Relaxed structures: In0.375Al0.625P/In0.5625Al0.4375P on GaAs(001)

Each layer is strained to the substrate's lattice, and an alloy is one quasirandom cell.

A superlattice of the two layers (Al26In22P48), relaxed in r2SCAN:
96
Lattice="7.9917 0 0 0 7.9917 0 0 0 33.9401" pbc="T T T"
Al 4.01 4.049 0.628
Al 7.977 4.051 0.618
Al 4.01 7.936 0.644
In 7.977 7.932 0.626
P 1.998 4.104 1.92
P 5.994 4.124 1.951
P 2.105 7.887 2.037
P 5.884 7.873 2.068
In 2.033 2.034 3.399
In 5.958 2.036 3.403
Al 2.029 5.959 3.414
Al 5.965 5.96 3.448
P 0.008 5.987 4.701
P 3.988 5.878 4.815
P 0.001 1.993 4.862
P 3.994 2.102 4.976
In 0.003 4.029 6.323
Al 3.994 4.025 6.32
In 0.003 7.948 6.321
In 3.994 7.952 6.32
P 2.108 4.008 7.759
P 5.884 4.009 7.755
P 1.999 7.985 7.874
P 5.994 7.985 7.87
Al 2.029 2.032 9.118
Al 5.963 2.032 9.117
Al 2.029 5.965 9.11
Al 5.963 5.965 9.11
P 0.001 5.882 10.35
P 0.002 2.107 10.394
P 3.995 2.001 10.5
P 3.996 5.992 10.457
Al 0.003 4.023 11.798
Al 3.994 4.024 11.802
In 0.003 7.966 11.802
Al 3.994 7.965 11.803
P 2.001 4.09 13.119
P 5.992 4.086 13.108
P 2.113 7.899 13.223
P 5.881 7.904 13.212
In 2.04 2.028 14.609
In 5.953 2.029 14.604
Al 2.034 5.964 14.587
Al 5.962 5.965 14.561
P 7.979 6.002 15.83
P 4.014 5.881 15.962
P 7.99 1.979 16.062
P 3.999 2.097 16.195
Al 4.013 4.052 17.495
In 7.971 4.057 17.458
In 4.015 7.924 17.512
In 7.969 7.919 17.506
P 5.904 4.022 18.942
P 2.086 4.121 18.862
P 1.994 7.88 19.022
P 5.994 7.976 19.1
In 2.009 2.056 20.341
Al 5.981 2.052 20.317
Al 2.009 5.944 20.35
Al 5.981 5.947 20.344
P 7.987 5.879 21.645
P 7.873 2.106 21.74
P 3.999 5.889 21.664
P 4.115 2.099 21.759
Al 4.029 4.026 23.127
Al 7.957 4.025 23.123
In 4.032 7.96 23.127
In 7.949 7.959 23.128
P 1.999 3.999 24.384
P 5.992 4.112 24.503
P 2.004 0.005 24.595
P 5.981 7.888 24.715
In 2.018 2.065 26.03
In 5.978 2.061 26.029
In 2.016 5.935 26.032
Al 5.98 5.94 26.031
P 7.881 5.963 27.417
P 0.001 2.016 27.528
P 4.111 5.873 27.493
P 3.999 2.11 27.604
Al 4.032 4.023 28.978
In 7.95 4.024 29.026
In 4.035 7.958 28.966
In 7.949 7.954 28.978
P 2.116 4.106 30.36
P 5.867 3.987 30.491
P 2 7.888 30.456
P 5.987 0.011 30.586
In 2.037 2.03 31.828
Al 2.035 5.966 31.805
Al 5.958 5.968 31.821
Al 5.955 2.026 31.872
P 0.003 5.88 33.06
P 7.901 2.103 33.222
P 3.994 5.997 33.182
P 4.087 1.994 33.342
